Relaxed structures: Pa-3 MgSe2(110) on P42/nmc HfO2(100)

1 cell of MgSe2(110) on 3 of HfO2(100), with [001] along [011]; the film is strained by −2.0% and −4.2% in the plane and +2.4% along its normal. The learned potential PET-MAD placed the film on the substrate, for up to three pairs of terminations. DFT then relaxed up to 6 Å on each side of the interface, with the rest of the substrate held and the rest of the film rigid, and the same atoms of each slab alone.

The interface (33 Hf, 16 Mg, 66 O and 32 Se atoms), relaxed in r2SCAN+rVV10:
147
Lattice="3.5642 5.1523 0 -7.1284 5.1523 0 0 0 51.2" pbc="T T F"
O -5.347 6.063 6.648
O -1.782 6.063 6.648
O 1.782 6.063 6.648
O -1.783 3.343 6.714
O 1.781 3.343 6.714
O -1.783 8.495 6.714
Hf -0.001 2.046 6.988
Hf -3.565 7.199 6.988
Hf -0.001 7.199 6.988
Hf -5.346 4.676 8.253
Hf -1.782 4.676 8.253
Hf 1.782 4.676 8.253
O 0.001 0.693 8.5
O -3.565 3.313 8.547
O -0.001 3.313 8.547
O -3.563 5.846 8.5
O 0.001 5.846 8.5
O -3.565 8.465 8.547
O -5.348 4.135 10.313
O -1.784 4.135 10.313
O 1.78 4.135 10.313
O -1.782 1.568 10.47
Hf 0.002 2.522 10.48
O -5.346 6.72 10.47
O -1.782 6.72 10.47
Hf -3.562 7.675 10.48
Hf 0.002 7.675 10.48
O 0 1.038 12.153
O -3.564 3.615 12.153
O 0 3.614 12.153
Hf -5.346 5.152 12.153
Hf -1.782 5.152 12.153
Hf 1.782 5.152 12.153
O -3.564 6.191 12.153
O 0 6.191 12.153
O -3.564 8.767 12.153
O -1.782 1.538 13.935
Hf -3.564 2.576 13.935
Hf 0 2.576 13.935
O -5.346 4.114 13.935
O -1.782 4.114 13.935
O 1.782 4.114 13.935
O -5.346 6.69 13.935
O -1.782 6.69 13.935
Hf -3.564 7.728 13.935
O 0 1.038 15.717
O -3.564 3.615 15.717
O 0 3.614 15.717
Hf -5.346 5.152 15.717
Hf -1.782 5.152 15.717
Hf 1.782 5.152 15.717
O -3.564 6.191 15.717
O 0 6.191 15.717
O -3.564 8.767 15.717
O -1.782 1.538 17.499
Hf -3.564 2.576 17.499
Hf 0 2.576 17.499
O -5.346 4.114 17.499
O -1.782 4.114 17.499
O 1.782 4.114 17.499
O -5.346 6.69 17.499
O -1.782 6.69 17.499
Hf -3.564 7.728 17.499
O 0 1.038 19.281
O -3.564 3.615 19.281
O 0 3.614 19.281
Hf -5.346 5.152 19.281
Hf -1.782 5.152 19.281
Hf 1.782 5.152 19.281
O -3.564 6.191 19.281
O 0 6.191 19.281
O -3.564 8.767 19.281
O -1.778 1.631 20.943
Hf 0.038 2.579 21.046
O -1.792 6.683 20.985
Hf -0.01 7.641 20.988
Hf -3.528 7.748 21.007
O -5.466 4.125 21.077
O -1.584 4.133 21.097
O 1.679 4.179 21.093
O -5.304 6.663 21.16
O -3.532 3.605 22.701
O -3.841 8.564 22.82
O -0.174 0.883 22.948
Hf -1.688 4.849 22.94
Hf -5.248 5.184 22.898
O 0.175 3.463 23.029
O -0.061 6.134 23.009
O -3.302 6.078 23.057
Hf 1.796 4.8 23.251
O -5.367 6.643 24.337
O -1.853 8.884 24.276
O -1.797 3.589 24.492
Hf -3.482 7.542 24.541
Hf -0.039 7.669 24.465
Hf -0.187 2.176 24.661
O 1.59 6.272 24.983
O 2.343 3.872 25.093
O -1.708 6.739 25.44
Se -4.203 4.454 26.443
Mg 1.881 4.963 26.675
Se 0.642 1.178 27.137
Se -0.321 3.385 27.192
Mg -1.554 7.254 27.377
Se -3.017 5.317 28.291
Se 0.667 6.605 28.518
Se -4.572 8.722 29.335
Mg -1.619 3.49 29.559
Mg -5.16 6.121 29.577
Se -2.225 8.645 29.593
Se -0.204 5.513 30.445
Se -0.241 1.635 30.882
Mg 1.969 4.723 31.788
Se -2.963 3.68 31.859
Se -3.819 5.884 31.89
Mg -1.607 7.344 31.858
Se 0.568 2.744 32.811
Se -2.989 9.183 33.209
Mg -1.613 3.476 34.178
Se 1.35 6.016 34.175
Mg -5.175 6.053 34.172
Se -1.009 6.084 34.177
Se -3.794 8.068 35.142
Se -3.796 4.205 35.542
Se 0.604 1.084 36.504
Se -0.263 3.286 36.509
Mg 1.953 4.758 36.509
Mg -1.612 7.338 36.512
Se -2.996 5.321 37.476
Se 0.575 6.607 37.875
Mg -1.611 3.477 38.838
Mg -5.177 6.052 38.844
Se -2.214 8.592 38.841
Se -4.573 8.66 38.843
Se -0.213 5.493 39.827
Se -0.224 1.644 40.143
Se -3.026 3.623 41.107
Se -3.808 5.847 41.068
Mg 2.006 4.856 41.262
Mg -1.605 7.267 41.308
Se 0.67 2.728 42.079
Se -3.006 9.064 42.749
Mg -1.515 3.499 43.175
Mg -5.13 6.051 43.256
Se 1.375 6.133 43.566
Se -1.017 6.026 43.657
Se -4.011 7.917 44.59

The strained slab of Pa-3 MgSe2(110) alone (16 Mg and 32 Se atoms), relaxed in r2SCAN+rVV10:
48
Lattice="3.5642 5.1523 0 -7.1284 5.1523 0 0 0 32" pbc="T T F"
Se -3.997 4.047 6.748
Se 0.577 1.049 7.617
Se -0.187 3.332 7.728
Mg -1.605 7.4 8.12
Mg 1.966 4.81 8.151
Se -3.102 5.278 8.588
Se 0.568 6.662 9.257
Mg -1.53 3.556 10.037
Mg -5.262 6.031 10.001
Se -4.582 8.59 10.239
Se -2.228 8.602 10.309
Se -0.229 5.505 11.171
Se -0.246 1.653 11.511
Se -2.937 3.675 12.445
Mg 1.953 4.78 12.523
Se -3.856 5.855 12.451
Mg -1.608 7.318 12.559
Se 0.566 2.74 13.458
Se -2.991 9.178 13.857
Mg -1.614 3.471 14.826
Mg -5.177 6.048 14.819
Se 1.348 6.011 14.822
Se -1.01 6.079 14.825
Se -3.795 8.063 15.79
Se -3.798 4.2 16.19
Se 0.603 1.079 17.152
Se -0.265 3.282 17.157
Mg 1.951 4.753 17.157
Mg -1.614 7.333 17.16
Se -2.998 5.316 18.124
Se 0.574 6.602 18.523
Mg -1.613 3.472 19.485
Mg -5.179 6.047 19.491
Se -2.216 8.587 19.488
Se -4.574 8.655 19.491
Se -0.214 5.488 20.475
Se -0.225 1.639 20.791
Se -3.81 5.842 21.716
Se -3.028 3.619 21.755
Mg 2.004 4.851 21.909
Mg -1.607 7.262 21.956
Se 0.668 2.723 22.727
Se -3.008 9.059 23.396
Mg -1.517 3.494 23.823
Mg -5.132 6.046 23.904
Se 1.374 6.128 24.214
Se -1.019 6.021 24.305
Se -4.013 7.912 25.237
